Relaxed structures from a DFT study of Ni(CH3CH(CH3)NC(CH2)NCH(CH3)CH3) adsorbed on Si-terminated NiSi2(111)

They can include metastable forms and reference structures, such as a clean host or a free molecule. Learned potentials proposed many of the starting structures, and made any amorphous part.

A slab (C8H16N2Ni49Si96), relaxed in rev-vdW-DF2 with the first 72 atoms held:
171
Lattice="13.3188 0 0 -6.6594 11.5344 0 0 0 30" pbc="T T F"
Si 2.22 0 6
Si 8.879 0 6
Si -1.11 1.922 6
Si 5.549 1.922 6
Si 2.22 3.845 6
Si 8.879 3.845 6
Si -1.11 5.767 6
Si 5.55 5.767 6
Si -4.44 7.69 6
Si 2.22 7.69 6
Si -1.11 9.612 6
Si 5.55 9.612 6
Ni 4.44 0 6.785
Ni 11.099 0 6.785
Ni 1.11 1.922 6.785
Ni 7.769 1.922 6.785
Ni -2.22 3.845 6.785
Ni 4.44 3.845 6.785
Ni 1.11 5.767 6.785
Ni 7.769 5.767 6.785
Ni -2.22 7.69 6.785
Ni 4.44 7.69 6.785
Ni -5.549 9.612 6.785
Ni 1.11 9.612 6.785
Si 0 0 7.57
Si 6.659 0 7.57
Si 3.33 1.922 7.57
Si 9.989 1.922 7.57
Si 0 3.845 7.57
Si 6.659 3.845 7.57
Si -3.33 5.767 7.57
Si 3.33 5.767 7.57
Si 0 7.69 7.57
Si 6.659 7.69 7.57
Si -3.33 9.612 7.57
Si 3.33 9.612 7.57
Si 4.44 0 9.139
Si 11.099 0 9.139
Si 1.11 1.922 9.139
Si 7.769 1.922 9.139
Si -2.22 3.845 9.139
Si 4.44 3.845 9.139
Si 1.11 5.767 9.139
Si 7.769 5.767 9.139
Si -2.22 7.69 9.139
Si 4.44 7.69 9.139
Si -5.549 9.612 9.139
Si 1.11 9.612 9.139
Ni 0 0 9.924
Ni 6.659 0 9.924
Ni 3.33 1.922 9.924
Ni 9.989 1.922 9.924
Ni 0 3.845 9.924
Ni 6.659 3.845 9.924
Ni -3.33 5.767 9.924
Ni 3.33 5.767 9.924
Ni 0 7.69 9.924
Ni 6.659 7.69 9.924
Ni -3.33 9.612 9.924
Ni 3.33 9.612 9.924
Si 2.22 0 10.709
Si 8.879 0 10.709
Si -1.11 1.922 10.709
Si 5.549 1.922 10.709
Si 2.22 3.845 10.709
Si 8.879 3.845 10.709
Si -1.11 5.767 10.709
Si 5.55 5.767 10.709
Si -4.44 7.69 10.709
Si 2.22 7.69 10.709
Si -1.11 9.612 10.709
Si 5.55 9.612 10.709
Si 0.013 0.017 12.277
Si 6.665 0.023 12.291
Si 3.339 1.928 12.278
Si 9.995 1.93 12.283
Si 0.005 3.848 12.286
Si 6.679 3.833 12.267
Si -3.324 5.773 12.272
Si 3.327 5.771 12.277
Si 0.004 7.704 12.278
Si 6.671 7.71 12.277
Si -3.32 9.627 12.28
Si 3.328 9.643 12.284
Ni 5.567 5.751 12.987
Ni 5.557 9.64 13.048
Ni 2.233 0.008 13.075
Ni 8.877 0.024 13.089
Ni -1.108 1.921 13.082
Ni 5.548 1.947 13.1
Ni 2.23 3.844 13.063
Ni 8.889 3.849 13.076
Ni -1.115 5.773 13.057
Ni -4.432 7.698 13.063
Ni 2.22 7.707 13.05
Ni -1.101 9.626 13.074
Si 1.114 5.772 13.822
Si 7.772 5.765 13.839
Si 4.452 7.687 13.751
Si 4.449 0.012 13.87
Si 11.093 -0.001 13.896
Si 1.116 1.928 13.867
Si 7.767 1.934 13.906
Si -2.216 3.845 13.86
Si 4.431 3.861 13.904
Si -2.212 7.697 13.852
Si -5.548 9.626 13.857
Si 1.122 9.619 13.881
Si 5.572 5.758 15.288
Si -1.122 5.772 15.433
Si -4.418 7.713 15.435
Si 5.549 9.644 15.447
Si 2.24 0.026 15.459
Si 8.871 0.036 15.502
Si 12.204 1.903 15.467
Si 5.546 1.975 15.502
Si 8.884 3.848 15.466
Si 2.224 3.855 15.469
Si 2.24 7.703 15.459
Si -1.077 9.635 15.457
Ni 4.492 7.677 15.979
Ni 1.091 5.769 16.099
Ni 7.792 5.776 16.134
Ni 4.461 0.022 16.178
Ni 1.11 1.922 16.176
Ni 7.752 1.972 16.238
Ni -2.212 3.835 16.17
Ni 4.424 3.906 16.23
Ni -2.204 7.711 16.163
Ni -5.531 9.649 16.171
Ni 1.15 9.627 16.2
Ni 4.417 11.518 16.224
Si 6.691 7.735 16.802
Si 6.679 0.005 16.935
Si 13.308 0.005 16.924
Si 9.99 1.925 16.944
Si 3.332 1.956 16.934
Si 0.013 3.865 16.884
Si -3.307 5.775 16.89
Si 0.029 7.701 16.882
Si -3.317 9.631 16.895
Si 6.664 3.878 17.033
Si 3.256 5.92 17.061
Si 3.395 9.485 17.052
Ni 5.595 5.868 17.563
N 2.858 6.666 18.619
H 1.154 5.582 19.02
C 3.582 8.972 19.013
C 3.89 7.522 19.088
H 7.832 6.713 19.161
N 5.079 6.985 19.273
H 2.598 9.233 19.424
H 4.355 9.631 19.43
H 6.336 8.705 19.474
C 1.942 6.069 19.623
H 3.081 4.22 19.802
H 0.745 7.871 19.896
C 6.108 7.763 20.014
C 7.391 6.946 20.139
C 2.643 4.991 20.454
C 1.27 7.119 20.505
H 7.182 5.992 20.648
H 8.134 7.504 20.726
H 1.923 4.507 21.131
H 3.455 5.421 21.06
H 0.53 6.63 21.155
H 1.998 7.632 21.152
C 5.593 8.096 21.421
H 4.671 8.691 21.407
H 5.39 7.164 21.97
H 6.358 8.661 21.974

A slab (C8H16N2Ni49Si96), relaxed in rev-vdW-DF2 with the first 72 atoms held:
171
Lattice="13.3188 0 0 -6.6594 11.5344 0 0 0 30" pbc="T T F"
Si 2.22 0 6
Si 8.879 0 6
Si -1.11 1.922 6
Si 5.549 1.922 6
Si 2.22 3.845 6
Si 8.879 3.845 6
Si -1.11 5.767 6
Si 5.55 5.767 6
Si -4.44 7.69 6
Si 2.22 7.69 6
Si -1.11 9.612 6
Si 5.55 9.612 6
Ni 4.44 0 6.785
Ni 11.099 0 6.785
Ni 1.11 1.922 6.785
Ni 7.769 1.922 6.785
Ni -2.22 3.845 6.785
Ni 4.44 3.845 6.785
Ni 1.11 5.767 6.785
Ni 7.769 5.767 6.785
Ni -2.22 7.69 6.785
Ni 4.44 7.69 6.785
Ni -5.549 9.612 6.785
Ni 1.11 9.612 6.785
Si 0 0 7.57
Si 6.659 0 7.57
Si 3.33 1.922 7.57
Si 9.989 1.922 7.57
Si 0 3.845 7.57
Si 6.659 3.845 7.57
Si -3.33 5.767 7.57
Si 3.33 5.767 7.57
Si 0 7.69 7.57
Si 6.659 7.69 7.57
Si -3.33 9.612 7.57
Si 3.33 9.612 7.57
Si 4.44 0 9.139
Si 11.099 0 9.139
Si 1.11 1.922 9.139
Si 7.769 1.922 9.139
Si -2.22 3.845 9.139
Si 4.44 3.845 9.139
Si 1.11 5.767 9.139
Si 7.769 5.767 9.139
Si -2.22 7.69 9.139
Si 4.44 7.69 9.139
Si -5.549 9.612 9.139
Si 1.11 9.612 9.139
Ni 0 0 9.924
Ni 6.659 0 9.924
Ni 3.33 1.922 9.924
Ni 9.989 1.922 9.924
Ni 0 3.845 9.924
Ni 6.659 3.845 9.924
Ni -3.33 5.767 9.924
Ni 3.33 5.767 9.924
Ni 0 7.69 9.924
Ni 6.659 7.69 9.924
Ni -3.33 9.612 9.924
Ni 3.33 9.612 9.924
Si 2.22 0 10.709
Si 8.879 0 10.709
Si -1.11 1.922 10.709
Si 5.549 1.922 10.709
Si 2.22 3.845 10.709
Si 8.879 3.845 10.709
Si -1.11 5.767 10.709
Si 5.55 5.767 10.709
Si -4.44 7.69 10.709
Si 2.22 7.69 10.709
Si -1.11 9.612 10.709
Si 5.55 9.612 10.709
Si 0.003 0.011 12.275
Si 6.662 0.001 12.287
Si 3.341 1.934 12.286
Si 10.003 1.927 12.277
Si 0.02 3.856 12.279
Si 6.65 3.859 12.277
Si -3.318 5.788 12.272
Si 3.332 5.781 12.277
Si 0 7.689 12.279
Si 6.662 7.712 12.277
Si -3.329 9.62 12.278
Si 3.332 9.626 12.284
Ni 8.883 3.858 12.994
Ni 2.216 0.008 13.06
Ni 8.885 0.014 13.076
Ni -1.096 1.937 13.055
Ni 5.564 1.932 13.081
Ni 2.24 3.856 13.085
Ni -1.105 5.76 13.079
Ni 5.549 5.788 13.053
Ni -4.441 7.701 13.07
Ni 2.214 7.699 13.069
Ni -1.112 9.605 13.067
Ni 5.55 9.629 13.073
Si 4.438 0.004 13.831
Si 7.764 5.773 13.843
Si 11.105 0.017 13.866
Si 1.11 1.93 13.863
Si 7.78 1.929 13.857
Si 11.095 3.835 13.878
Si 4.46 3.857 13.885
Si 1.109 5.768 13.866
Si -2.223 7.68 13.866
Si 4.435 7.696 13.858
Si -5.55 9.615 13.861
Si 1.109 9.623 13.859
Si 8.858 3.851 15.257
Si 2.216 0.009 15.437
Si -1.081 1.925 15.448
Si 5.527 5.803 15.44
Si 2.211 7.705 15.446
Si -1.127 9.585 15.448
Si 8.903 0.01 15.472
Si 5.558 1.917 15.477
Si 2.243 3.851 15.47
Si -1.114 5.755 15.466
Si -4.439 7.693 15.457
Si 5.558 9.621 15.456
Ni 7.731 5.791 16.133
Ni -2.233 11.524 16.117
Ni 11.123 0.021 16.174
Ni 1.13 1.933 16.174
Ni 7.792 1.916 16.166
Ni -2.2 3.815 16.184
Ni 4.471 3.853 16.206
Ni 1.115 5.774 16.177
Ni -2.217 7.683 16.195
Ni 4.421 7.713 16.169
Ni -5.544 9.621 16.172
Ni 1.101 9.635 16.166
Si 0.007 0.01 16.91
Si 3.343 1.915 16.927
Si 0.003 3.841 16.904
Si 3.34 5.773 16.908
Si 0.013 7.71 16.912
Si 6.653 7.693 16.908
Si -3.326 9.628 16.906
Si 3.32 9.63 16.903
Si -0.044 11.511 16.92
Si 6.661 3.823 17.018
Si -3.28 5.852 16.997
Si 9.972 1.822 17.13
Ni 8.978 3.984 17.418
C 7.759 1.756 18.308
N 9.119 1.391 18.616
N 7.381 3.181 18.57
C 6.717 0.711 18.684
H 5.737 1.161 18.907
H 5.839 5.317 19.39
H 7.002 0.026 19.493
H 11.697 1.292 19.479
H 4.891 3.818 19.577
H 3.819 10.643 19.592
C 9.595 1.058 19.972
H 10.931 2.796 20.047
C 7.03 3.591 19.968
C 5.733 4.394 19.987
H 2.093 10.559 20
H 8.32 5.327 20.076
C 10.965 1.706 20.193
C 3.032 11.082 20.224
H 6.869 2.651 20.529
H 9.114 3.819 20.584
C 8.17 4.377 20.613
H 8.876 1.489 20.692
H 5.485 4.694 21.016
H 11.335 1.494 21.206
H 3.293 10.889 21.277
H 7.934 4.606 21.663

A slab (C8H16N2Ni49Si96), relaxed in rev-vdW-DF2 with the first 72 atoms held:
171
Lattice="13.3188 0 0 -6.6594 11.5344 0 0 0 30" pbc="T T F"
Si 2.22 0 6
Si 8.879 0 6
Si -1.11 1.922 6
Si 5.549 1.922 6
Si 2.22 3.845 6
Si 8.879 3.845 6
Si -1.11 5.767 6
Si 5.55 5.767 6
Si -4.44 7.69 6
Si 2.22 7.69 6
Si -1.11 9.612 6
Si 5.55 9.612 6
Ni 4.44 0 6.785
Ni 11.099 0 6.785
Ni 1.11 1.922 6.785
Ni 7.769 1.922 6.785
Ni -2.22 3.845 6.785
Ni 4.44 3.845 6.785
Ni 1.11 5.767 6.785
Ni 7.769 5.767 6.785
Ni -2.22 7.69 6.785
Ni 4.44 7.69 6.785
Ni -5.549 9.612 6.785
Ni 1.11 9.612 6.785
Si 0 0 7.57
Si 6.659 0 7.57
Si 3.33 1.922 7.57
Si 9.989 1.922 7.57
Si 0 3.845 7.57
Si 6.659 3.845 7.57
Si -3.33 5.767 7.57
Si 3.33 5.767 7.57
Si 0 7.69 7.57
Si 6.659 7.69 7.57
Si -3.33 9.612 7.57
Si 3.33 9.612 7.57
Si 4.44 0 9.139
Si 11.099 0 9.139
Si 1.11 1.922 9.139
Si 7.769 1.922 9.139
Si -2.22 3.845 9.139
Si 4.44 3.845 9.139
Si 1.11 5.767 9.139
Si 7.769 5.767 9.139
Si -2.22 7.69 9.139
Si 4.44 7.69 9.139
Si -5.549 9.612 9.139
Si 1.11 9.612 9.139
Ni 0 0 9.924
Ni 6.659 0 9.924
Ni 3.33 1.922 9.924
Ni 9.989 1.922 9.924
Ni 0 3.845 9.924
Ni 6.659 3.845 9.924
Ni -3.33 5.767 9.924
Ni 3.33 5.767 9.924
Ni 0 7.69 9.924
Ni 6.659 7.69 9.924
Ni -3.33 9.612 9.924
Ni 3.33 9.612 9.924
Si 2.22 0 10.709
Si 8.879 0 10.709
Si -1.11 1.922 10.709
Si 5.549 1.922 10.709
Si 2.22 3.845 10.709
Si 8.879 3.845 10.709
Si -1.11 5.767 10.709
Si 5.55 5.767 10.709
Si -4.44 7.69 10.709
Si 2.22 7.69 10.709
Si -1.11 9.612 10.709
Si 5.55 9.612 10.709
Si 0.012 0.004 12.278
Si 6.665 0.015 12.282
Si 3.357 1.934 12.285
Si 9.97 1.935 12.267
Si 0.005 3.867 12.277
Si 6.679 3.853 12.291
Si -3.327 5.78 12.277
Si 3.339 5.779 12.279
Si 0.002 7.706 12.286
Si 6.667 7.696 12.279
Si -3.321 9.619 12.277
Si 3.332 9.626 12.272
Ni 12.184 1.936 12.989
Ni 2.239 0.006 13.054
Ni 8.879 0.009 13.075
Ni 5.573 1.932 13.088
Ni 2.234 3.858 13.052
Ni 8.904 3.855 13.101
Ni -1.113 5.778 13.06
Ni 5.557 5.772 13.071
Ni -4.438 7.694 13.072
Ni 2.228 7.711 13.058
Ni -1.112 9.631 13.081
Ni 5.553 9.62 13.062
Si 11.096 0.012 13.84
Si 1.099 1.933 13.763
Si 1.112 5.775 13.829
Si 4.443 0.02 13.898
Si 7.783 1.93 13.905
Si 4.44 3.842 13.879
Si -2.198 3.857 13.909
Si 7.776 5.766 13.868
Si -2.217 7.692 13.865
Si 4.443 7.691 13.851
Si -5.539 9.618 13.855
Si 1.109 9.622 13.86
Si 12.196 1.934 15.29
Si 2.231 7.718 15.433
Si 5.559 9.602 15.432
Si 2.253 0.011 15.455
Si 8.883 0.018 15.464
Si 5.591 1.933 15.499
Si 2.218 3.843 15.462
Si 8.932 3.846 15.503
Si 5.557 5.748 15.451
Si -1.099 5.779 15.467
Si -4.426 7.683 15.455
Si -1.119 9.649 15.466
Ni 1.077 1.914 15.997
Ni 1.121 5.8 16.11
Ni 4.438 11.531 16.133
Ni 4.445 0.048 16.226
Ni 7.826 1.937 16.236
Ni 4.433 3.821 16.196
Ni -2.152 3.851 16.236
Ni 7.779 5.761 16.176
Ni -2.218 7.71 16.173
Ni 4.452 7.684 16.162
Ni -5.525 9.601 16.166
Ni 1.103 9.632 16.168
Si -6.636 11.503 16.796
Si 6.667 0.02 16.946
Si 6.656 3.847 16.933
Si -3.305 5.772 16.926
Si 3.333 5.753 16.866
Si 0.012 7.695 16.878
Si 6.672 7.692 16.891
Si -3.317 9.64 16.925
Si 3.33 9.607 16.892
Si 10.02 1.923 17.035
Si 3.196 1.95 17.052
Si 0.189 3.869 17.121
Ni -1.047 1.846 17.562
N 0.991 3.79 18.708
C 2.647 2.012 19.014
C 1.233 2.435 19.087
H -0.852 5.87 19.076
H 5.227 10.97 19.144
H 1.678 6.532 19.231
N 0.177 1.679 19.285
H 2.857 1.012 19.417
H 3.337 2.755 19.44
H -5.617 11.264 19.46
H -1.395 4.388 19.912
C 0.766 4.667 19.904
C -0.663 5.208 19.938
C 0.339 0.39 20.01
H 2.826 5.383 19.963
C 1.803 5.782 20.026
C 5.651 11.219 20.126
H 11.59 0.333 20.648
H 5.763 10.286 20.697
H 0.887 4.002 20.778
H -0.827 5.802 20.851
H 1.689 6.292 20.995
C 0.888 0.657 21.417
H 1.868 1.15 21.404
H 0.186 1.302 21.969
H -5.672 11.244 21.966

A slab (C8H16N2Ni49Si96), relaxed in rev-vdW-DF2 with the first 72 atoms held:
171
Lattice="13.3188 0 0 -6.6594 11.5344 0 0 0 30" pbc="T T F"
Si 2.22 0 6
Si 8.879 0 6
Si -1.11 1.922 6
Si 5.549 1.922 6
Si 2.22 3.845 6
Si 8.879 3.845 6
Si -1.11 5.767 6
Si 5.55 5.767 6
Si -4.44 7.69 6
Si 2.22 7.69 6
Si -1.11 9.612 6
Si 5.55 9.612 6
Ni 4.44 0 6.785
Ni 11.099 0 6.785
Ni 1.11 1.922 6.785
Ni 7.769 1.922 6.785
Ni -2.22 3.845 6.785
Ni 4.44 3.845 6.785
Ni 1.11 5.767 6.785
Ni 7.769 5.767 6.785
Ni -2.22 7.69 6.785
Ni 4.44 7.69 6.785
Ni -5.549 9.612 6.785
Ni 1.11 9.612 6.785
Si 0 0 7.57
Si 6.659 0 7.57
Si 3.33 1.922 7.57
Si 9.989 1.922 7.57
Si 0 3.845 7.57
Si 6.659 3.845 7.57
Si -3.33 5.767 7.57
Si 3.33 5.767 7.57
Si 0 7.69 7.57
Si 6.659 7.69 7.57
Si -3.33 9.612 7.57
Si 3.33 9.612 7.57
Si 4.44 0 9.139
Si 11.099 0 9.139
Si 1.11 1.922 9.139
Si 7.769 1.922 9.139
Si -2.22 3.845 9.139
Si 4.44 3.845 9.139
Si 1.11 5.767 9.139
Si 7.769 5.767 9.139
Si -2.22 7.69 9.139
Si 4.44 7.69 9.139
Si -5.549 9.612 9.139
Si 1.11 9.612 9.139
Ni 0 0 9.924
Ni 6.659 0 9.924
Ni 3.33 1.922 9.924
Ni 9.989 1.922 9.924
Ni 0 3.845 9.924
Ni 6.659 3.845 9.924
Ni -3.33 5.767 9.924
Ni 3.33 5.767 9.924
Ni 0 7.69 9.924
Ni 6.659 7.69 9.924
Ni -3.33 9.612 9.924
Ni 3.33 9.612 9.924
Si 2.22 0 10.709
Si 8.879 0 10.709
Si -1.11 1.922 10.709
Si 5.549 1.922 10.709
Si 2.22 3.845 10.709
Si 8.879 3.845 10.709
Si -1.11 5.767 10.709
Si 5.55 5.767 10.709
Si -4.44 7.69 10.709
Si 2.22 7.69 10.709
Si -1.11 9.612 10.709
Si 5.55 9.612 10.709
Si 0.009 0.002 12.272
Si 6.662 0.01 12.278
Si 3.324 1.933 12.279
Si 10.002 1.924 12.281
Si 0.03 3.854 12.28
Si 6.646 3.86 12.277
Si -3.326 5.787 12.28
Si 3.345 5.774 12.285
Si 0.014 7.711 12.27
Si 6.665 7.706 12.284
Si -3.326 9.636 12.285
Si 3.343 9.607 12.275
Ni -1.082 1.917 13.044
Ni 8.864 3.858 13.039
Ni -1.086 5.79 13.033
Ni 2.238 11.523 13.042
Ni 2.207 0.018 13.089
Ni 5.533 1.932 13.055
Ni 2.244 3.852 13.099
Ni 5.562 5.781 13.082
Ni -4.433 7.71 13.061
Ni 2.226 7.688 13.07
Ni -1.103 9.63 13.067
Ni 5.551 9.625 13.087
Si -2.212 3.846 13.739
Si 7.765 1.914 13.755
Si -2.21 7.7 13.838
Si 4.427 0.008 13.86
Si 11.104 0.015 13.873
Si 1.112 1.941 13.906
Si 4.461 3.855 13.909
Si 1.119 5.767 13.865
Si 7.78 5.782 13.868
Si 4.443 7.692 13.871
Si -5.55 9.618 13.875
Si 1.118 9.607 13.851
Si -1.062 1.925 15.437
Si 8.836 3.837 15.424
Si -1.088 5.767 15.389
Si -4.439 7.721 15.448
Si -1.105 9.63 15.449
Si 2.218 11.503 15.43
Si 2.194 0.038 15.482
Si 5.518 1.917 15.455
Si 2.262 3.857 15.503
Si 5.582 5.792 15.488
Si 2.226 7.67 15.455
Si 5.544 9.634 15.474
Ni 7.734 1.874 15.993
Ni 11.068 3.807 15.961
Ni -2.206 7.692 16.142
Ni 4.406 0.001 16.169
Ni 11.092 0.04 16.19
Ni 1.108 1.986 16.244
Ni 4.516 3.866 16.234
Ni 1.104 5.746 16.187
Ni 7.823 5.78 16.185
Ni 4.442 7.704 16.182
Ni -5.563 9.636 16.189
Ni 1.117 9.587 16.161
Si -0.013 0.036 16.943
Si 6.662 0.005 16.888
Si 3.351 1.951 16.946
Si 9.915 1.95 16.878
Si -3.229 5.726 16.873
Si 3.338 5.767 16.932
Si -0.002 7.679 16.89
Si 6.681 7.683 16.926
Si -3.325 9.604 16.895
Si 3.33 9.632 16.907
Si 6.791 3.804 16.989
Si -0.172 3.92 17.025
Ni -2.213 4.252 18.303
N 9.525 2.188 18.596
C 7.341 3.405 18.885
H 10.345 0.351 19.03
C 8.812 3.345 19.046
H 6.871 2.428 19.066
H -2.958 6.966 19.346
H 6.868 4.176 19.505
N 9.576 4.324 19.49
C 9.968 1.202 19.625
H 8.139 5.88 19.614
H 7.992 0.306 19.832
H 11.96 2.05 19.846
C 8.994 5.488 20.196
C -3.281 6.59 20.327
C 8.793 0.71 20.47
C 11.124 1.715 20.483
H -2.392 6.215 20.859
H -3.697 7.436 20.893
H 11.494 0.905 21.131
H 8.377 1.518 21.091
H 10.816 2.555 21.122
H 2.472 11.444 21.144
H 7.781 4.228 21.53
C 8.519 5.039 21.584
H 8.062 5.886 22.115
H 9.377 4.684 22.175
